Relaxed structures: amorphous Si71Y29 oxynitride with 50% N

A learned potential made each cell by melting and quenching, and DFT then relaxed it at 0 K.

A cell of the glass, with its volume free (N29O29Si28Y11), relaxed in r2SCAN+rVV10:
97
Lattice="10.6041 0 0 0 10.6041 0 0 0 10.6041" pbc="T T T"
N 7.53 1.499 0.148
O 10.096 5.155 0.051
N 3.301 9.905 0.145
N 1.912 5.625 0.179
Si 3.362 6.413 0.193
O 8.609 9.659 0.268
Si 4.844 10.555 0.253
O 7.489 7.415 0.4
Y 10.081 7.429 0.388
O 4.656 5.552 0.688
Si 8.529 0.552 1.038
N 10.14 1.152 1.008
O 6.123 3.476 1.128
O 1.043 8.966 1.117
Si 2.384 2.463 1.193
Si 0.738 5.01 1.18
Si 2.698 8.987 1.415
O 3.293 7.454 1.462
O 3.688 3.255 1.62
N 1.018 3.4 1.575
Si 4.91 4.347 1.797
O 5.396 0.073 1.855
O 2.236 1.095 2.007
Si 10.312 2.442 2.137
Si 7.518 7.424 2.062
N 9.005 3.472 2.234
O 7.518 5.803 2.284
O 0.279 6.068 2.329
O 9.042 7.968 2.377
N 8.186 0.147 2.693
Y 0.114 9.923 2.903
Si 6.606 10.07 2.934
N 6.506 8.368 3.015
O 2.89 9.27 2.989
Si 8.335 4.692 3.165
N 4.913 4.87 3.424
O 10.556 1.683 3.576
Y 3.689 0.644 3.655
Y 3.703 6.81 3.824
Si 0.187 6.341 4.008
O 6.232 0.272 4.314
N 0.226 8.015 4.276
N 7.34 3.951 4.368
N 9.178 5.645 4.431
Y 8.125 1.751 4.529
N 1.613 5.686 4.608
Si 5.588 3.915 4.719
Y 8.472 8.135 4.783
N 0.946 10.387 4.917
N 4.726 2.429 4.958
Si 0.624 1.381 5.116
O 2.111 2.111 5.133
O 3.91 9.99 5.39
Si 7.902 5.067 5.747
Si 0.664 8.922 5.705
N 4.192 7.209 5.882
N 9.911 1.885 6.007
Si 3.421 2.607 6.032
O 3.166 4.232 6.234
Si 1.751 5.139 6.158
Si 3.605 8.703 6.33
N 6.079 4.527 6.362
O 7.693 6.668 6.351
O 6.918 9.086 6.399
Y 5.559 0.375 6.512
N 9.798 8.765 6.52
O 7.061 1.931 6.679
O 0.66 4.043 6.739
N 1.975 8.62 6.839
N 8.546 4.137 7.038
Si 9.927 3.138 7.09
Si 6.985 3.402 7.425
Si 7.223 7.865 7.402
N 3.65 1.74 7.474
Y 4.425 5.645 7.566
N 1.939 5.98 7.629
O 4.374 9.346 7.74
Si 1.822 7.556 8.214
Si 9.846 9.032 8.163
O 5.919 7.329 8.3
O 10.113 10.548 8.647
O 10.231 2.903 8.703
N 8.279 8.35 8.667
Si 3.71 2.305 9.045
O 3.637 3.939 9.018
Y 1.384 4.29 9.023
Si 4.802 8.413 9.003
N 6.734 3.46 9.088
N 0.481 8.138 9.08
N 3.488 7.333 9.299
N 5.84 9.352 10.025
Y 1.02 0.08 10.072
N 4.848 1.512 10.078
O 2.274 2.131 10.103
Si 7.463 8.792 10.091
Y 8.769 3.378 10.28
Si 6.229 2.468 10.392

A cell of the glass, with its volume free (N30O29Si28Y12), relaxed in r2SCAN+rVV10:
99
Lattice="10.7218 0 0 0 10.7218 0 0 0 10.7218" pbc="T T T"
Si 2.352 2.903 0.231
O 4.514 9.026 0.349
Y 6.769 1.443 0.522
N 7.989 9.851 0.57
O 0.683 3.374 0.668
Si 1.079 5.019 0.674
O 7.382 5.075 0.803
O 10.398 0.453 0.883
O 2.225 10.102 1.313
N 9.077 7.186 1.44
N 3.712 6.702 1.457
O 2.994 2.671 1.723
O 6.356 8.017 1.662
Si 4.676 8.087 1.737
Si 8.218 5.807 1.943
Si 7.212 9.429 2.022
Si 0.785 10.526 1.984
O 6.094 10.573 2.196
O 8.044 2.065 2.262
N 1.237 5.474 2.272
Y 3.935 0.558 2.468
O 5.493 2.278 2.536
Y 10.167 2.405 2.493
N 0.227 9.091 2.551
Y 1.971 7.67 2.659
N 9.248 4.64 2.802
Si 9.653 8.133 2.788
O 1.067 1.027 2.979
N 4.088 8.714 3.214
O 7.33 6.104 3.299
N 8.285 9.063 3.309
Si 6.859 2.285 3.385
Si 0.002 5.34 3.405
Y 2.942 4.345 3.479
N 10.267 6.957 3.923
O 6.983 3.69 4.221
Si 8.045 4.886 4.165
N 2.776 6.619 4.44
O 0.732 4.319 4.472
N 4.244 0.501 4.637
N 7.123 1.135 4.64
O 9.565 2.252 4.703
Si 3.996 7.915 4.746
Si 8.237 9.481 4.922
Si 5.79 0.324 5.29
N 3.483 3.143 5.43
O 6.612 9.53 5.379
N 8.877 5.274 5.543
Si 9.713 6.728 5.532
Si 8.587 1.295 5.612
N 5.289 7.317 5.679
O 8.426 7.988 5.821
N 9.231 10.444 5.815
Si 3.676 1.502 5.89
Si 1.999 7.003 5.937
N 2.789 8.621 5.963
Y 10.243 3.533 6.386
N 0.344 7.058 6.527
Si 6.605 7.977 6.481
Si 3.303 4.138 6.792
N 2.401 0.896 6.899
N 5.299 0.916 6.856
N 2.748 5.762 6.891
N 8.338 2.074 7.104
Si 2.541 9.889 7.1
O 7.09 6.563 7.357
O 4.726 4.186 7.612
Y 9.935 9.122 7.616
O 2.02 3.503 7.668
Y 4.676 6.463 7.794
N 6.244 8.95 7.869
O 9.676 5.132 7.998
O 1.331 9.449 8.101
Si 5.361 10.409 8.084
N 0.029 2.146 8.183
Y 6.382 2.639 8.2
O 3.802 9.816 8.25
Si 1.683 1.92 8.279
Si 8.286 5.907 8.353
Y 1.11 5.579 8.492
Si 9.214 1.577 8.562
O 7.336 4.706 8.964
N 9.308 10.649 9
N 8.644 7.272 9.326
O 5.85 0.484 9.402
O 2.939 7.078 9.46
O 8.202 2.189 9.72
N 2.449 1.708 9.777
N 5.298 6.062 10.015
Y 6.665 8.374 10.034
Y 2.537 9.297 10.043
O 5.765 3.28 10.35
Si 6.352 4.78 10.301
O 10.499 8.805 10.445
N 2.59 4.666 10.544
N 0.263 6.125 10.468
Si 3.678 6.072 10.615
Si 9.799 7.276 10.592
Si 9.493 10.188 10.589

A cell of the glass, with its volume free (N29O29Si28Y11), relaxed in r2SCAN+rVV10:
97
Lattice="10.6456 0 0 0 10.6456 0 0 0 10.6456" pbc="T T T"
Si 4.241 10.558 0.086
N 0.579 5.447 0.254
N 4.936 3.863 0.542
Si 5.417 7.887 0.48
N 2.042 2.784 0.567
O 7.992 4.311 0.723
Si 3.71 2.611 0.842
Si 8.435 8.642 0.809
O 9.976 8.03 1.013
N 8.632 10.374 0.958
Si 0.278 6.745 1.337
N 7.003 7.692 1.324
Y 1.432 9.659 1.396
O 3.712 10.424 1.735
O 2.912 5.166 1.924
N 4.598 7.327 1.903
N 1.725 7.528 1.855
Y 0.938 4.169 2.373
N 3.962 2.294 2.465
Si 3.074 6.711 2.472
O 10.181 5.979 2.569
Si 9.183 10.463 2.623
O 0.192 0.024 2.804
Si 6.101 7.256 2.76
O 6.021 0.564 2.886
Si 4.411 0.726 2.945
Y 5.653 3.905 2.913
N 8.722 8.959 3.251
N 8.655 1.119 3.524
O 6.431 5.865 3.53
O 1.576 2.543 3.81
Si 3.208 2.653 4.043
O 6.129 8.307 4.001
Si 7.09 1.027 4.094
O 3.266 6.646 4.088
N 3.764 0.991 4.48
O 0.86 5.059 4.491
Y 10.131 7.117 4.517
Si 7.624 8.934 4.533
N 4.149 3.935 4.569
N 6.693 2.559 4.706
Y 10.551 1.297 4.785
O 9.396 3.431 4.824
N 1.484 8.232 5.185
N 6.969 10.398 5.272
Si 2.785 7.167 5.549
Si 7.958 3.171 5.638
Si 10.6 4.368 5.606
N 8.169 7.773 5.614
Y 6.33 6.603 5.802
O 1.668 0.234 5.893
Si 3.258 0.704 6.071
Si 1.003 9.415 6.244
O 10.082 9.831 6.239
O 4.259 7.354 6.32
O 0.577 3.03 6.381
Y 5.077 3.231 6.432
N 9.827 5.568 6.43
N 7.27 4.452 6.506
Si 5.921 10.33 6.638
N 3.1 2.259 6.743
O 2.043 6.392 6.848
N 4.248 10.23 6.806
O 8.533 2.114 6.851
Si 8.514 5.236 7.412
O 6.263 1.1 7.491
Si 1.706 2.698 7.542
O 6.424 9.027 7.502
Y 8.601 8.651 7.692
O 7.627 6.53 7.932
N 1.543 9.056 7.873
Si 1.596 7.313 8.134
Si 7.681 1.559 8.151
Y 4.35 8.516 8.327
N 1.337 1.41 8.634
O 4.787 3.789 8.617
O 0.17 6.732 8.642
O 8.563 0.34 8.837
N 1.292 3.927 8.809
N 9.135 4.628 8.99
Si 1.44 10.393 9.048
O 2.768 7.101 9.227
Si 0.131 5.188 9.298
N 7.206 2.618 9.427
Si 5.497 2.934 9.825
Si 0.962 2.531 9.937
O 5.317 6.727 9.943
O 8.263 8.199 9.87
O 2.8 10.095 9.994
Y 7.455 6.114 10.128
Si 8.58 3.406 10.173
Y 3.245 5.161 10.209
N 0.234 10.216 10.171
Si 9.477 0.477 10.29
N 5.245 9.329 10.345
N 4.571 1.52 10.402
N 9.877 2.235 10.388

A cell of the glass, with its volume free (N29O29Si28Y11), relaxed in r2SCAN+rVV10:
97
Lattice="10.5777 0 0 0 10.5777 0 0 0 10.5777" pbc="T T T"
N 6.196 5.745 0.121
Si 6.204 1.657 0.176
O 3.795 8.765 0.244
O 8.236 3.957 0.346
Si 10.316 6.705 0.271
O 9.028 9.841 0.31
O 1.465 9.794 0.359
N 8.765 7.22 0.739
N 3.648 4.39 0.808
Si 1.331 0.81 0.94
N 6.665 8.544 0.94
Si 5.214 9.483 0.853
O 1.232 7.345 0.994
O 10.454 5.267 1.07
Si 2.37 8.588 1.084
Si 4.877 5.493 1.256
Si 8.38 8.743 1.371
O 2.955 0.918 1.512
Si 9.123 4.394 1.64
Y 8.723 1.147 1.789
O 6.362 1.792 1.789
O 4.051 6.746 1.903
N 9.76 3.07 2.328
Y 1.923 5.429 2.298
N 0.492 0.787 2.427
O 4.878 9.922 2.38
O 5.615 4.643 2.508
Y 4.182 2.776 2.563
O 8.164 5.278 2.578
O 1.905 3.273 2.746
N 2.475 8.996 2.715
O 8.921 9.258 2.779
Si 3.371 10.456 2.82
Si 0.549 2.419 3.006
Si 6.872 5.057 3.53
Y 0.361 9.024 3.756
O 8.401 1.433 4.031
O 3.207 5.445 4.029
O 6.353 6.576 3.993
O 0.567 6.688 4.049
Y 4.107 7.562 4.057
N 3.45 0.782 4.192
O 0.351 2.376 4.671
N 7.077 3.886 4.707
N 4.414 3.156 4.788
O 5.787 8.762 4.854
Si 7.341 2.273 5.073
N 8.626 6.546 5.124
Si 7.253 7.568 5.141
Si 9.612 1.515 5.199
Si 4.509 1.566 5.306
Si 3.553 4.471 5.29
N 6.153 1.029 5.371
Si 10.25 6.598 5.443
O 2.569 8.515 5.39
N 10.32 10.574 5.388
N 7.96 9.123 5.689
Si 6.43 9.935 5.862
Y 1.814 0.788 6.044
O 2.213 3.934 6.045
N 8.594 2.349 6.311
O 4.238 5.595 6.282
N 0.039 8.124 6.319
Si 9.449 9.512 6.431
Y 8.011 4.905 6.521
O 6.536 6.905 6.535
N 10.496 5.292 6.68
O 3.855 1.224 6.765
Si 1.78 8.294 6.795
Si 0.93 3.866 7.012
N 0.729 2.224 7.495
N 5.845 9.575 7.453
N 2.124 6.747 7.583
Si 3.694 6.085 7.752
Si 6.058 7.859 7.782
N 1.936 9.695 7.767
N 9.202 10.328 7.934
Si 0.734 5.933 8.228
O 4.584 7.346 8.231
Y 9.182 2.068 8.495
O 7.62 4.233 8.545
Y 3.871 0.092 8.6
N 1.104 4.327 8.726
O 3.953 4.846 8.74
N 7.234 7.694 8.959
Si 1.467 2.596 9.11
N 10.507 6.979 9.241
Y 0.169 9.375 9.165
Y 7.386 9.926 9.208
N 3.1 2.284 9.374
Si 3.986 3.63 9.853
N 5.659 3.11 10.041
Si 6.913 4.298 9.999
O 7.749 1.448 10.146
N 0.56 1.619 10.215
N 5.435 0.19 10.333
Si 7.153 7.157 10.525
